Relaxed structures: Al0.1875Ga0.8125N/In0.25Ga0.75N on GaN(10−10)

Each layer is strained to the substrate's lattice, and an alloy is one quasirandom cell.

A superlattice of the two layers (Al6Ga50In8N64), relaxed in r2SCAN:
128
Lattice="10.362 0 0 0 6.364 0 0 0 22.4954" pbc="T T T"
Ga 3.845 1.582 0.92
N 5.816 1.612 0.877
Ga 9.065 1.59 0.864
Ga 9.112 4.776 0.887
N 0.661 1.583 0.95
N 0.703 4.782 0.963
Ga 3.804 4.789 0.955
N 5.743 4.776 1.06
Al 1.272 0.01 1.83
Ga 6.451 0.026 1.84
N 8.409 0 1.782
Al 1.281 3.174 1.813
N 8.404 3.186 1.778
N 3.16 0.019 1.852
N 3.18 3.17 1.865
Ga 6.442 3.175 1.859
N 0.65 0.002 3.61
Ga 9.054 0.002 3.629
N 0.65 3.181 3.597
Al 3.848 3.179 3.644
Ga 9.06 3.182 3.623
Ga 3.86 0.006 3.659
N 5.817 0.017 3.666
N 5.754 3.171 3.669
Ga 1.284 1.593 4.548
N 3.241 1.629 4.542
N 8.415 1.596 4.549
N 3.245 4.738 4.534
Ga 1.285 4.772 4.543
N 8.411 4.771 4.544
Ga 6.452 1.602 4.576
Ga 6.445 4.768 4.553
N 0.681 1.586 6.412
Ga 3.845 1.59 6.393
N 5.805 1.594 6.396
Ga 9.074 1.59 6.386
N 0.68 4.778 6.409
Ga 3.846 4.774 6.389
N 5.807 4.771 6.385
Ga 9.071 4.774 6.383
Ga 6.454 0 7.286
N 8.413 0 7.301
Al 1.272 3.182 7.265
N 3.168 3.183 7.285
Ga 6.463 3.182 7.292
N 8.418 3.182 7.295
Al 1.28 6.363 7.286
N 3.185 6.363 7.331
N 0.656 3.179 9.037
N 5.757 0 9.087
Ga 9.069 0 9.141
Ga 3.866 3.181 9.103
N 5.823 3.178 9.122
Ga 9.064 3.179 9.135
N 0.659 6.363 9.076
Al 3.854 6.363 9.111
Ga 1.293 1.608 9.996
N 3.252 1.564 10.005
Ga 6.454 1.565 10.015
Ga 1.291 4.753 9.992
N 3.248 4.798 10
Ga 6.458 4.793 9.995
N 8.413 1.589 10.069
N 8.414 4.771 10.064
N 5.822 1.492 11.832
N 0.63 1.701 11.807
N 0.63 4.658 11.803
Ga 3.887 4.768 11.844
N 5.815 4.868 11.793
Ga 3.887 1.593 11.852
Ga 9.072 1.606 11.913
Ga 9.074 4.75 11.907
N 3.325 6.361 12.727
Ga 1.301 3.181 12.847
Ga 6.522 6.342 12.801
N 3.27 3.182 12.869
In 6.458 3.196 12.865
N 8.571 3.179 12.933
In 1.237 6.36 12.857
N 8.498 6.358 12.888
In 3.897 6.343 14.742
N 6.004 6.259 14.659
N 0.724 3.186 14.752
Ga 3.796 3.196 14.799
Ga 9.153 3.189 14.79
N 5.711 3.292 14.81
Ga 9.069 6.344 14.799
N 0.645 6.353 14.879
Ga 6.508 4.753 15.738
Ga 1.269 1.591 15.771
In 6.505 1.612 15.754
N 8.612 1.601 15.771
N 3.206 1.66 15.817
N 3.18 4.7 15.835
N 8.458 4.747 15.766
Ga 1.267 4.767 15.781
N 0.665 1.499 17.606
N 5.84 4.692 17.565
Ga 3.894 4.763 17.63
Ga 9.068 4.783 17.639
N 0.618 4.869 17.594
Ga 3.849 1.601 17.654
Ga 9.116 1.573 17.657
N 5.765 1.677 17.699
N 3.325 3.198 18.548
Ga 6.516 3.181 18.597
N 8.493 3.177 18.626
Ga 1.307 6.357 18.62
N 3.271 6.352 18.649
In 1.241 3.195 18.683
In 6.452 6.357 18.698
N 8.564 6.363 18.653
N 0.714 0.003 20.519
Ga 9.144 0.009 20.515
N 6.006 3.108 20.456
Ga 9.056 3.168 20.545
Ga 3.789 0.013 20.578
N 5.707 0.103 20.648
In 3.897 3.169 20.555
N 0.632 3.172 20.71
Ga 6.5 1.595 21.53
N 8.454 1.564 21.492
N 8.611 4.793 21.501
N 3.168 1.509 21.608
Ga 1.253 1.563 21.577
Ga 1.255 4.795 21.573
In 6.501 4.791 21.598
N 3.194 4.857 21.605
